Relaxed structures from a DFT study of these cases:
- a 2-atom Fe cluster on W(110)
- a single Fe adatom on W(110)
- a 3-atom Fe cluster on W(110)
- a 4-atom Fe cluster on W(110)
- a 5-atom Fe cluster on W(110)
- a 6-atom Fe cluster on W(110)

They can include metastable forms and reference structures, such as a clean host or a free molecule. Learned potentials proposed many of the starting structures, and made any amorphous part.

A slab (Fe4W96, net moment 10.2 μB), relaxed in RPBE with the first 48 atoms held:
100
Lattice="11.0765 -7.8323 0 7.3843 10.443 0 0 0 25.4863" pbc="T T F"
W 7.384 -5.222 2.023
W 10.153 -5.222 2.023
W 3.692 -2.61 2.023
W 6.462 -2.61 2.023
W 9.231 -2.61 2.023
W 12 -2.61 2.023
W 0 0 2.023
W 2.769 0 2.023
W 5.538 0 2.023
W 8.307 0 2.023
W 11.076 0 2.023
W 13.846 0 2.023
W 1.846 2.61 2.023
W 4.615 2.61 2.023
W 7.384 2.61 2.023
W 10.153 2.61 2.023
W 12.923 2.61 2.023
W 15.692 2.61 2.023
W 3.693 5.222 2.023
W 6.462 5.222 2.023
W 9.231 5.222 2.023
W 12 5.222 2.023
W 5.538 7.832 2.023
W 8.307 7.832 2.023
W 9.231 -6.527 4.284
W 5.538 -3.916 4.284
W 8.307 -3.916 4.284
W 11.076 -3.916 4.284
W 1.846 -1.306 4.284
W 4.615 -1.306 4.284
W 7.384 -1.306 4.284
W 10.153 -1.306 4.284
W 12.923 -1.306 4.284
W 0.923 1.306 4.284
W 3.692 1.306 4.284
W 6.462 1.306 4.284
W 9.231 1.306 4.284
W 12 1.306 4.284
W 14.769 1.306 4.284
W 2.769 3.916 4.284
W 5.538 3.916 4.284
W 8.307 3.916 4.284
W 11.076 3.916 4.284
W 13.846 3.916 4.284
W 4.615 6.527 4.284
W 7.384 6.527 4.284
W 10.153 6.527 4.284
W 6.462 9.138 4.284
W 14.773 -2.598 6.543
W 16.604 -0.008 6.543
W 1.863 2.627 6.531
W 4.625 2.626 6.54
W 8.296 7.818 6.54
W 7.375 10.422 6.531
W 7.389 -5.222 6.56
W 10.157 -5.224 6.555
W 6.457 -2.608 6.562
W 9.232 -2.615 6.56
W 12.001 -2.607 6.559
W 2.768 0.001 6.555
W 5.532 0.006 6.561
W 8.304 -0.003 6.555
W 11.073 -0.001 6.553
W 13.841 0.004 6.55
W 7.39 2.609 6.552
W 10.156 2.609 6.551
W 12.923 2.615 6.553
W 15.689 2.609 6.559
W 6.464 5.219 6.551
W 9.233 5.217 6.552
W 12.001 5.226 6.555
W 11.068 7.836 6.561
W 11.988 -6.519 8.725
W 5.535 -3.906 8.737
W 8.317 -3.923 8.738
W 7.374 -1.306 8.738
W 10.153 -1.31 8.735
W 12.915 -1.3 8.736
W 15.688 -1.303 8.717
W 6.469 1.303 8.736
W 9.233 1.301 8.735
W 11.992 1.311 8.733
W 14.761 1.311 8.736
W 5.542 3.914 8.722
W 8.32 3.907 8.73
W 11.081 3.915 8.735
W 13.85 3.919 8.735
W 7.387 6.524 8.722
W 10.159 6.52 8.736
W 11.097 -3.91 8.778
W 13.857 -3.894 8.756
W 4.589 -1.287 8.784
W 3.717 1.343 8.793
W 17.521 1.288 8.756
W 16.616 3.895 8.778
W 9.204 9.102 8.794
Fe 2.758 0.008 10.714
Fe 0.193 0.114 10.717
Fe 1.803 2.392 10.717
Fe 1.528 0.878 12.546

A slab (Fe5W96, net moment 13.8 μB), relaxed in r2SCAN+rVV10 with the first 48 atoms held:
101
Lattice="10.9521 -7.7443 0 7.3014 10.3257 0 0 0 25.2" pbc="T T F"
W 7.301 -5.163 2
W 10.039 -5.163 2
W 3.651 -2.581 2
W 6.389 -2.581 2
W 9.127 -2.581 2
W 11.865 -2.581 2
W 0 0 2
W 2.738 0 2
W 5.476 0 2
W 8.214 0 2
W 10.952 0 2
W 13.69 0 2
W 1.825 2.581 2
W 4.563 2.581 2
W 7.301 2.581 2
W 10.039 2.581 2
W 12.778 2.581 2
W 15.516 2.581 2
W 3.651 5.163 2
W 6.389 5.163 2
W 9.127 5.163 2
W 11.865 5.163 2
W 5.476 7.744 2
W 8.214 7.744 2
W 9.127 -6.454 4.236
W 5.476 -3.872 4.236
W 8.214 -3.872 4.236
W 10.952 -3.872 4.236
W 1.825 -1.291 4.236
W 4.563 -1.291 4.236
W 7.301 -1.291 4.236
W 10.039 -1.291 4.236
W 12.778 -1.291 4.236
W 0.913 1.291 4.236
W 3.651 1.291 4.236
W 6.389 1.291 4.236
W 9.127 1.291 4.236
W 11.865 1.291 4.236
W 14.603 1.291 4.236
W 2.738 3.872 4.236
W 5.476 3.872 4.236
W 8.214 3.872 4.236
W 10.952 3.872 4.236
W 13.69 3.872 4.236
W 4.563 6.454 4.236
W 7.301 6.454 4.236
W 10.039 6.454 4.236
W 6.389 9.035 4.236
W 10.03 -5.181 6.455
W 3.645 -2.576 6.491
W 6.387 -2.579 6.49
W 9.126 -2.584 6.486
W 11.875 -2.567 6.466
W 14.609 -2.566 6.472
W 2.737 0.003 6.481
W 5.472 0.005 6.492
W 8.215 -0.007 6.488
W 10.952 0.003 6.485
W 13.691 0.014 6.468
W 1.838 2.597 6.46
W 4.57 2.597 6.473
W 7.306 2.578 6.48
W 10.04 2.579 6.478
W 12.774 2.586 6.478
W 15.507 2.571 6.476
W 6.395 5.158 6.479
W 9.13 5.159 6.479
W 11.865 5.168 6.481
W 14.602 5.158 6.49
W 5.471 7.734 6.469
W 8.206 7.729 6.471
W 7.291 10.305 6.466
W 5.475 -3.859 8.647
W 10.935 -3.866 8.646
W 0.915 1.287 8.635
W 6.396 1.286 8.649
W 9.127 1.282 8.645
W 11.851 1.297 8.645
W 14.591 1.295 8.631
W 5.487 3.864 8.635
W 8.226 3.864 8.643
W 10.95 3.875 8.642
W 13.686 3.88 8.649
W 7.316 6.446 8.636
W 10.047 6.449 8.649
W 4.568 6.455 8.626
W 8.21 -3.888 8.681
W 13.707 -3.842 8.688
W 4.541 -1.273 8.687
W 7.299 -1.301 8.652
W 10.053 -1.29 8.696
W 12.782 -1.273 8.662
W 3.67 1.325 8.707
W 16.416 3.851 8.705
W 6.377 9.016 8.656
W 9.107 9.003 8.709
Fe 10.223 -5.165 10.632
Fe 12.691 -5.245 10.618
Fe 11.824 -2.744 10.592
Fe 0.104 0.127 10.614
Fe 2.602 0.106 10.614

A slab (Fe5W96, net moment 13 μB), relaxed in r2SCAN+rVV10 with the first 48 atoms held:
101
Lattice="10.9521 -7.7443 0 7.3014 10.3257 0 0 0 25.2" pbc="T T F"
W 7.301 -5.163 2
W 10.039 -5.163 2
W 3.651 -2.581 2
W 6.389 -2.581 2
W 9.127 -2.581 2
W 11.865 -2.581 2
W 0 0 2
W 2.738 0 2
W 5.476 0 2
W 8.214 0 2
W 10.952 0 2
W 13.69 0 2
W 1.825 2.581 2
W 4.563 2.581 2
W 7.301 2.581 2
W 10.039 2.581 2
W 12.778 2.581 2
W 15.516 2.581 2
W 3.651 5.163 2
W 6.389 5.163 2
W 9.127 5.163 2
W 11.865 5.163 2
W 5.476 7.744 2
W 8.214 7.744 2
W 9.127 -6.454 4.236
W 5.476 -3.872 4.236
W 8.214 -3.872 4.236
W 10.952 -3.872 4.236
W 1.825 -1.291 4.236
W 4.563 -1.291 4.236
W 7.301 -1.291 4.236
W 10.039 -1.291 4.236
W 12.778 -1.291 4.236
W 0.913 1.291 4.236
W 3.651 1.291 4.236
W 6.389 1.291 4.236
W 9.127 1.291 4.236
W 11.865 1.291 4.236
W 14.603 1.291 4.236
W 2.738 3.872 4.236
W 5.476 3.872 4.236
W 8.214 3.872 4.236
W 10.952 3.872 4.236
W 13.69 3.872 4.236
W 4.563 6.454 4.236
W 7.301 6.454 4.236
W 10.039 6.454 4.236
W 6.389 9.035 4.236
W 7.307 -5.166 6.494
W 10.039 -5.162 6.484
W 3.645 -2.577 6.494
W 6.389 -2.581 6.493
W 9.132 -2.586 6.494
W 11.869 -2.568 6.471
W 2.739 0 6.484
W 5.47 0.003 6.494
W 8.211 -0.005 6.482
W 10.947 0.003 6.479
W 13.684 0.005 6.478
W 1.838 2.599 6.46
W 4.574 2.59 6.471
W 7.306 2.578 6.479
W 10.039 2.581 6.477
W 12.773 2.585 6.479
W 15.505 2.573 6.471
W 3.658 5.173 6.464
W 6.395 5.158 6.478
W 9.131 5.16 6.479
W 11.868 5.168 6.482
W 5.469 7.734 6.464
W 8.209 7.731 6.471
W 7.289 10.309 6.46
W 12.766 -1.284 8.636
W 0.913 1.291 8.616
W 9.124 1.287 8.642
W 11.853 1.299 8.638
W 14.593 1.299 8.636
W 2.766 3.911 8.633
W 5.486 3.864 8.636
W 8.226 3.864 8.638
W 10.954 3.875 8.642
W 7.313 6.447 8.636
W 4.563 6.454 8.619
W 6.361 8.996 8.633
W 5.484 -3.861 8.65
W 8.239 -3.889 8.695
W 10.974 -3.845 8.714
W 4.539 -1.273 8.695
W 7.293 -1.302 8.65
W 10.03 -1.291 8.65
W 3.669 1.321 8.713
W 6.392 1.282 8.65
W 16.41 3.843 8.714
W 13.687 3.881 8.65
W 10.048 6.453 8.65
W 9.104 9.008 8.713
Fe 0.064 0.091 10.565
Fe 1.761 2.491 10.565
Fe 10.223 -5.293 10.698
Fe 2.555 0.13 10.699
Fe 0.921 1.285 12.342

A slab (Fe5W96, net moment 12.4 μB), relaxed in RPBE with the first 48 atoms held:
101
Lattice="11.0765 -7.8323 0 7.3843 10.443 0 0 0 25.4863" pbc="T T F"
W 7.384 -5.222 2.023
W 10.153 -5.222 2.023
W 3.692 -2.61 2.023
W 6.462 -2.61 2.023
W 9.231 -2.61 2.023
W 12 -2.61 2.023
W 0 0 2.023
W 2.769 0 2.023
W 5.538 0 2.023
W 8.307 0 2.023
W 11.076 0 2.023
W 13.846 0 2.023
W 1.846 2.61 2.023
W 4.615 2.61 2.023
W 7.384 2.61 2.023
W 10.153 2.61 2.023
W 12.923 2.61 2.023
W 15.692 2.61 2.023
W 3.693 5.222 2.023
W 6.462 5.222 2.023
W 9.231 5.222 2.023
W 12 5.222 2.023
W 5.538 7.832 2.023
W 8.307 7.832 2.023
W 9.231 -6.527 4.284
W 5.538 -3.916 4.284
W 8.307 -3.916 4.284
W 11.076 -3.916 4.284
W 1.846 -1.306 4.284
W 4.615 -1.306 4.284
W 7.384 -1.306 4.284
W 10.153 -1.306 4.284
W 12.923 -1.306 4.284
W 0.923 1.306 4.284
W 3.692 1.306 4.284
W 6.462 1.306 4.284
W 9.231 1.306 4.284
W 12 1.306 4.284
W 14.769 1.306 4.284
W 2.769 3.916 4.284
W 5.538 3.916 4.284
W 8.307 3.916 4.284
W 11.076 3.916 4.284
W 13.846 3.916 4.284
W 4.615 6.527 4.284
W 7.384 6.527 4.284
W 10.153 6.527 4.284
W 6.462 9.138 4.284
W 10.144 -5.244 6.528
W 12.012 -2.596 6.538
W 14.775 -2.592 6.545
W 13.846 0.016 6.54
W 1.86 2.629 6.533
W 4.621 2.629 6.545
W 15.683 2.599 6.549
W 5.532 7.82 6.541
W 8.298 7.817 6.542
W 7.372 10.42 6.538
W 3.685 -2.604 6.565
W 6.46 -2.608 6.567
W 9.232 -2.615 6.562
W 2.767 0.004 6.559
W 5.533 0.006 6.567
W 8.31 -0.009 6.561
W 11.077 0.003 6.559
W 7.389 2.607 6.553
W 10.153 2.608 6.551
W 12.919 2.616 6.551
W 6.467 5.216 6.552
W 9.234 5.217 6.552
W 12 5.227 6.554
W 14.769 5.216 6.564
W 5.536 -3.904 8.74
W 11.057 -3.915 8.745
W 7.386 -1.315 8.744
W 0.927 1.3 8.731
W 6.467 1.302 8.739
W 9.232 1.294 8.737
W 11.987 1.313 8.737
W 14.758 1.31 8.718
W 5.549 3.911 8.723
W 8.32 3.907 8.735
W 11.074 3.921 8.733
W 13.842 3.922 8.739
W 4.62 6.53 8.714
W 7.398 6.52 8.724
W 10.158 6.525 8.74
W 8.305 -3.937 8.777
W 13.862 -3.883 8.793
W 4.591 -1.287 8.784
W 10.172 -1.305 8.79
W 12.928 -1.286 8.761
W 3.711 1.342 8.806
W 16.599 3.893 8.805
W 6.45 9.121 8.755
W 9.209 9.105 8.81
Fe 12.836 -5.299 10.7
Fe 10.373 -5.242 10.725
Fe 11.978 -2.779 10.672
Fe 0.1 0.129 10.701
Fe 2.611 0.116 10.696

A slab (Fe5W96, net moment 11.9 μB), relaxed in RPBE with the first 48 atoms held:
101
Lattice="11.0765 -7.8323 0 7.3843 10.443 0 0 0 25.4863" pbc="T T F"
W 7.384 -5.222 2.023
W 10.153 -5.222 2.023
W 3.692 -2.61 2.023
W 6.462 -2.61 2.023
W 9.231 -2.61 2.023
W 12 -2.61 2.023
W 0 0 2.023
W 2.769 0 2.023
W 5.538 0 2.023
W 8.307 0 2.023
W 11.076 0 2.023
W 13.846 0 2.023
W 1.846 2.61 2.023
W 4.615 2.61 2.023
W 7.384 2.61 2.023
W 10.153 2.61 2.023
W 12.923 2.61 2.023
W 15.692 2.61 2.023
W 3.693 5.222 2.023
W 6.462 5.222 2.023
W 9.231 5.222 2.023
W 12 5.222 2.023
W 5.538 7.832 2.023
W 8.307 7.832 2.023
W 9.231 -6.527 4.284
W 5.538 -3.916 4.284
W 8.307 -3.916 4.284
W 11.076 -3.916 4.284
W 1.846 -1.306 4.284
W 4.615 -1.306 4.284
W 7.384 -1.306 4.284
W 10.153 -1.306 4.284
W 12.923 -1.306 4.284
W 0.923 1.306 4.284
W 3.692 1.306 4.284
W 6.462 1.306 4.284
W 9.231 1.306 4.284
W 12 1.306 4.284
W 14.769 1.306 4.284
W 2.769 3.916 4.284
W 5.538 3.916 4.284
W 8.307 3.916 4.284
W 11.076 3.916 4.284
W 13.846 3.916 4.284
W 4.615 6.527 4.284
W 7.384 6.527 4.284
W 10.153 6.527 4.284
W 6.462 9.138 4.284
W 12.006 -2.598 6.543
W 1.861 2.631 6.532
W 4.625 2.621 6.543
W 10.154 2.611 6.55
W 15.682 2.6 6.543
W 3.7 5.233 6.536
W 5.53 7.821 6.536
W 8.301 7.819 6.543
W 7.37 10.423 6.532
W 7.392 -5.226 6.568
W 10.154 -5.222 6.56
W 3.685 -2.604 6.568
W 6.461 -2.611 6.567
W 9.237 -2.617 6.568
W 2.769 0 6.56
W 5.53 0.004 6.568
W 8.303 -0.006 6.556
W 11.072 0.003 6.552
W 13.839 0.005 6.551
W 7.388 2.607 6.552
W 12.918 2.615 6.552
W 6.468 5.217 6.551
W 9.235 5.219 6.552
W 12.004 5.227 6.556
W 5.546 -3.905 8.74
W 7.376 -1.316 8.74
W 10.148 -1.306 8.74
W 12.912 -1.297 8.725
W 0.923 1.305 8.709
W 6.462 1.3 8.74
W 9.228 1.302 8.731
W 11.987 1.314 8.731
W 14.757 1.313 8.725
W 5.55 3.909 8.725
W 8.319 3.908 8.731
W 11.079 3.92 8.731
W 13.844 3.922 8.74
W 2.796 3.954 8.734
W 4.615 6.527 8.707
W 7.395 6.518 8.725
W 10.159 6.528 8.74
W 6.434 9.1 8.734
W 8.336 -3.936 8.793
W 11.099 -3.89 8.811
W 4.587 -1.285 8.793
W 3.709 1.336 8.811
W 16.598 3.886 8.812
W 9.208 9.111 8.812
Fe 0.074 0.105 10.663
Fe 1.772 2.507 10.663
Fe 10.336 -5.35 10.773
Fe 2.587 0.129 10.774
Fe 0.927 1.303 12.457

A slab (Fe6W96, net moment 16.9 μB), relaxed in r2SCAN+rVV10 with the first 48 atoms held:
102
Lattice="10.9521 -7.7443 0 7.3014 10.3257 0 0 0 25.2" pbc="T T F"
W 7.301 -5.163 2
W 10.039 -5.163 2
W 3.651 -2.581 2
W 6.389 -2.581 2
W 9.127 -2.581 2
W 11.865 -2.581 2
W 0 0 2
W 2.738 0 2
W 5.476 0 2
W 8.214 0 2
W 10.952 0 2
W 13.69 0 2
W 1.825 2.581 2
W 4.563 2.581 2
W 7.301 2.581 2
W 10.039 2.581 2
W 12.778 2.581 2
W 15.516 2.581 2
W 3.651 5.163 2
W 6.389 5.163 2
W 9.127 5.163 2
W 11.865 5.163 2
W 5.476 7.744 2
W 8.214 7.744 2
W 9.127 -6.454 4.236
W 5.476 -3.872 4.236
W 8.214 -3.872 4.236
W 10.952 -3.872 4.236
W 1.825 -1.291 4.236
W 4.563 -1.291 4.236
W 7.301 -1.291 4.236
W 10.039 -1.291 4.236
W 12.778 -1.291 4.236
W 0.913 1.291 4.236
W 3.651 1.291 4.236
W 6.389 1.291 4.236
W 9.127 1.291 4.236
W 11.865 1.291 4.236
W 14.603 1.291 4.236
W 2.738 3.872 4.236
W 5.476 3.872 4.236
W 8.214 3.872 4.236
W 10.952 3.872 4.236
W 13.69 3.872 4.236
W 4.563 6.454 4.236
W 7.301 6.454 4.236
W 10.039 6.454 4.236
W 6.389 9.035 4.236
W 10.03 -5.176 6.469
W 12.763 -5.18 6.469
W 3.656 -2.585 6.479
W 6.394 -2.584 6.48
W 9.135 -2.583 6.49
W 11.867 -2.582 6.483
W 14.613 -2.564 6.458
W 2.727 -0.012 6.476
W 5.464 -0.013 6.474
W 8.212 -0.001 6.496
W 10.954 0.001 6.496
W 13.702 0.013 6.474
W 4.553 2.564 6.458
W 7.299 2.582 6.483
W 10.031 2.583 6.49
W 12.772 2.584 6.48
W 15.51 2.585 6.479
W 18.245 2.575 6.471
W 6.403 5.18 6.469
W 9.136 5.176 6.469
W 11.867 5.163 6.477
W 14.6 5.163 6.477
W 5.487 7.756 6.476
W 8.222 7.751 6.471
W 9.119 -6.441 8.633
W 5.485 -3.878 8.642
W 8.212 -3.868 8.646
W 4.574 -1.295 8.637
W 14.592 1.295 8.637
W 17.338 1.3 8.63
W 2.744 3.87 8.645
W 5.47 3.875 8.645
W 10.954 3.868 8.646
W 13.681 3.878 8.642
W 10.047 6.441 8.633
W 9.13 9.026 8.63
W 10.933 -3.902 8.703
W 7.32 -1.296 8.651
W 10.065 -1.296 8.697
W 12.802 -1.259 8.707
W 0.904 1.281 8.668
W 3.628 1.259 8.696
W 6.364 1.259 8.707
W 9.102 1.295 8.697
W 11.847 1.296 8.651
W 8.233 3.902 8.703
W 4.586 6.486 8.696
W 7.31 6.464 8.668
Fe 14.51 -2.675 10.642
Fe 11.959 -2.643 10.589
Fe 7.205 2.644 10.589
Fe 4.655 2.676 10.643
Fe 1.978 2.751 10.635
Fe 6.236 4.993 10.636

A slab (Fe6W96, net moment 16.2 μB), relaxed in r2SCAN+rVV10 with the first 48 atoms held:
102
Lattice="10.9521 -7.7443 0 7.3014 10.3257 0 0 0 25.2" pbc="T T F"
W 7.301 -5.163 2
W 10.039 -5.163 2
W 3.651 -2.581 2
W 6.389 -2.581 2
W 9.127 -2.581 2
W 11.865 -2.581 2
W 0 0 2
W 2.738 0 2
W 5.476 0 2
W 8.214 0 2
W 10.952 0 2
W 13.69 0 2
W 1.825 2.581 2
W 4.563 2.581 2
W 7.301 2.581 2
W 10.039 2.581 2
W 12.778 2.581 2
W 15.516 2.581 2
W 3.651 5.163 2
W 6.389 5.163 2
W 9.127 5.163 2
W 11.865 5.163 2
W 5.476 7.744 2
W 8.214 7.744 2
W 9.127 -6.454 4.236
W 5.476 -3.872 4.236
W 8.214 -3.872 4.236
W 10.952 -3.872 4.236
W 1.825 -1.291 4.236
W 4.563 -1.291 4.236
W 7.301 -1.291 4.236
W 10.039 -1.291 4.236
W 12.778 -1.291 4.236
W 0.913 1.291 4.236
W 3.651 1.291 4.236
W 6.389 1.291 4.236
W 9.127 1.291 4.236
W 11.865 1.291 4.236
W 14.603 1.291 4.236
W 2.738 3.872 4.236
W 5.476 3.872 4.236
W 8.214 3.872 4.236
W 10.952 3.872 4.236
W 13.69 3.872 4.236
W 4.563 6.454 4.236
W 7.301 6.454 4.236
W 10.039 6.454 4.236
W 6.389 9.035 4.236
W 10.948 -7.74 6.495
W 10.048 -5.152 6.473
W 7.314 -5.149 6.457
W 6.396 -2.568 6.468
W 9.134 -2.567 6.468
W 11.872 -2.586 6.478
W 2.74 -0.008 6.488
W 5.475 0.002 6.487
W 8.214 0.014 6.468
W 10.947 -0.009 6.465
W 13.686 -0.014 6.473
W 16.422 0.007 6.494
W 1.831 2.577 6.48
W 4.564 2.579 6.478
W 7.298 2.586 6.479
W 10.03 2.575 6.478
W 12.768 2.562 6.464
W 15.517 2.582 6.484
W 11.853 5.147 6.457
W 3.654 5.159 6.48
W 6.389 5.168 6.481
W 9.126 5.159 6.492
W 8.212 7.746 6.492
W 10.95 7.741 6.488
W 10.967 -3.879 8.635
W 10.043 -1.289 8.621
W 12.794 -1.298 8.639
W 3.652 1.28 8.645
W 6.374 1.296 8.645
W 9.112 1.295 8.635
W 11.84 1.258 8.639
W 2.752 3.864 8.641
W 5.474 3.876 8.64
W 13.69 3.869 8.613
W 7.301 6.467 8.647
W 12.762 6.46 8.648
W 9.145 -6.42 8.714
W 8.247 -3.826 8.668
W 4.577 -1.296 8.701
W 7.302 -1.275 8.671
W 0.917 1.283 8.651
W 14.582 1.265 8.719
W 17.313 1.312 8.697
W 10.937 3.849 8.71
W 8.212 3.881 8.651
W 10.041 6.432 8.687
W 4.572 6.455 8.653
W 9.126 9.023 8.651
Fe 6.371 -2.796 10.612
Fe 12.85 2.688 10.585
Fe 14.564 5.112 10.562
Fe 15.326 2.728 10.707
Fe 12.11 5.167 10.72
Fe 13.63 4.014 12.339

A slab (Fe6W96, net moment 14.4 μB), relaxed in RPBE with the first 48 atoms held:
102
Lattice="11.0765 -7.8323 0 7.3843 10.443 0 0 0 25.4863" pbc="T T F"
W 7.384 -5.222 2.023
W 10.153 -5.222 2.023
W 3.692 -2.61 2.023
W 6.462 -2.61 2.023
W 9.231 -2.61 2.023
W 12 -2.61 2.023
W 0 0 2.023
W 2.769 0 2.023
W 5.538 0 2.023
W 8.307 0 2.023
W 11.076 0 2.023
W 13.846 0 2.023
W 1.846 2.61 2.023
W 4.615 2.61 2.023
W 7.384 2.61 2.023
W 10.153 2.61 2.023
W 12.923 2.61 2.023
W 15.692 2.61 2.023
W 3.693 5.222 2.023
W 6.462 5.222 2.023
W 9.231 5.222 2.023
W 12 5.222 2.023
W 5.538 7.832 2.023
W 8.307 7.832 2.023
W 9.231 -6.527 4.284
W 5.538 -3.916 4.284
W 8.307 -3.916 4.284
W 11.076 -3.916 4.284
W 1.846 -1.306 4.284
W 4.615 -1.306 4.284
W 7.384 -1.306 4.284
W 10.153 -1.306 4.284
W 12.923 -1.306 4.284
W 0.923 1.306 4.284
W 3.692 1.306 4.284
W 6.462 1.306 4.284
W 9.231 1.306 4.284
W 12 1.306 4.284
W 14.769 1.306 4.284
W 2.769 3.916 4.284
W 5.538 3.916 4.284
W 8.307 3.916 4.284
W 11.076 3.916 4.284
W 13.846 3.916 4.284
W 4.615 6.527 4.284
W 7.384 6.527 4.284
W 10.153 6.527 4.284
W 6.462 9.138 4.284
W 10.144 -5.234 6.542
W 12.905 -5.241 6.536
W 2.757 -0.013 6.545
W 5.525 -0.012 6.548
W 13.859 0.012 6.548
W 4.602 2.59 6.53
W 18.45 2.602 6.541
W 3.706 5.243 6.53
W 6.479 5.241 6.536
W 9.24 5.234 6.542
W 5.551 7.845 6.545
W 8.318 7.841 6.541
W 7.381 -5.221 6.55
W 3.7 -2.614 6.552
W 6.468 -2.612 6.554
W 9.242 -2.613 6.567
W 12.005 -2.611 6.564
W 8.304 0.001 6.575
W 11.08 -0.001 6.574
W 7.38 2.611 6.565
W 10.142 2.613 6.567
W 12.915 2.613 6.554
W 15.684 2.614 6.552
W 12.002 5.221 6.55
W 9.219 -6.515 8.724
W 5.548 -3.921 8.733
W 8.31 -3.913 8.736
W 4.624 -1.31 8.726
W 7.399 -1.309 8.742
W 11.984 1.309 8.742
W 14.76 1.31 8.726
W 17.535 1.315 8.715
W 2.776 3.91 8.732
W 5.532 3.923 8.732
W 11.074 3.913 8.736
W 13.836 3.921 8.733
W 10.165 6.515 8.724
W 9.234 9.129 8.715
W 11.982 -6.543 8.757
W 11.062 -3.946 8.815
W 10.18 -1.311 8.791
W 12.955 -1.28 8.819
W 3.663 1.272 8.794
W 6.429 1.28 8.819
W 9.204 1.311 8.791
W 8.322 3.946 8.815
W 7.402 6.543 8.757
W 4.645 6.56 8.794
Fe 12.17 -2.73 10.694
Fe 1.977 2.733 10.697
Fe 4.642 2.747 10.699
Fe 7.214 2.731 10.694
Fe 3.665 5.085 10.699
Fe 6.33 5.099 10.697

A slab (Fe6W96, net moment 14.7 μB), relaxed in RPBE with the first 48 atoms held:
102
Lattice="11.0765 -7.8323 0 7.3843 10.443 0 0 0 25.4863" pbc="T T F"
W 7.384 -5.222 2.023
W 10.153 -5.222 2.023
W 3.692 -2.61 2.023
W 6.462 -2.61 2.023
W 9.231 -2.61 2.023
W 12 -2.61 2.023
W 0 0 2.023
W 2.769 0 2.023
W 5.538 0 2.023
W 8.307 0 2.023
W 11.076 0 2.023
W 13.846 0 2.023
W 1.846 2.61 2.023
W 4.615 2.61 2.023
W 7.384 2.61 2.023
W 10.153 2.61 2.023
W 12.923 2.61 2.023
W 15.692 2.61 2.023
W 3.693 5.222 2.023
W 6.462 5.222 2.023
W 9.231 5.222 2.023
W 12 5.222 2.023
W 5.538 7.832 2.023
W 8.307 7.832 2.023
W 9.231 -6.527 4.284
W 5.538 -3.916 4.284
W 8.307 -3.916 4.284
W 11.076 -3.916 4.284
W 1.846 -1.306 4.284
W 4.615 -1.306 4.284
W 7.384 -1.306 4.284
W 10.153 -1.306 4.284
W 12.923 -1.306 4.284
W 0.923 1.306 4.284
W 3.692 1.306 4.284
W 6.462 1.306 4.284
W 9.231 1.306 4.284
W 12 1.306 4.284
W 14.769 1.306 4.284
W 2.769 3.916 4.284
W 5.538 3.916 4.284
W 8.307 3.916 4.284
W 11.076 3.916 4.284
W 13.846 3.916 4.284
W 4.615 6.527 4.284
W 7.384 6.527 4.284
W 10.153 6.527 4.284
W 6.462 9.138 4.284
W 7.398 -5.204 6.53
W 10.16 -5.208 6.545
W 6.471 -2.598 6.541
W 9.237 -2.594 6.541
W 8.307 0.016 6.541
W 11.07 -0.01 6.537
W 13.84 -0.013 6.545
W 12.91 2.589 6.535
W 11.988 5.202 6.528
W 11.07 -7.827 6.57
W 12.007 -2.616 6.551
W 2.771 -0.009 6.561
W 5.539 0.001 6.561
W 16.608 0.008 6.569
W 1.852 2.606 6.554
W 4.616 2.607 6.551
W 7.381 2.616 6.552
W 10.145 2.602 6.551
W 15.692 2.613 6.562
W 3.696 5.218 6.552
W 6.462 5.228 6.554
W 9.232 5.217 6.566
W 8.306 7.834 6.567
W 11.077 7.827 6.563
W 11.091 -3.92 8.723
W 10.157 -1.3 8.709
W 12.938 -1.313 8.727
W 0.927 1.3 8.74
W 3.695 1.294 8.735
W 6.448 1.313 8.738
W 9.216 1.309 8.722
W 11.976 1.273 8.743
W 2.783 3.908 8.735
W 5.537 3.921 8.731
W 8.306 3.921 8.741
W 13.846 3.913 8.709
W 4.62 6.528 8.743
W 7.383 6.539 8.739
W 12.905 6.529 8.743
W 9.232 9.126 8.741
W 9.249 -6.49 8.812
W 8.34 -3.868 8.772
W 4.634 -1.31 8.792
W 7.385 -1.29 8.769
W 14.746 1.274 8.814
W 17.506 1.329 8.796
W 11.061 3.89 8.809
W 10.157 6.501 8.782
Fe 6.454 -2.836 10.693
Fe 12.997 2.727 10.678
Fe 14.72 5.161 10.659
Fe 15.483 2.759 10.77
Fe 12.268 5.218 10.813
Fe 13.802 4.033 12.452
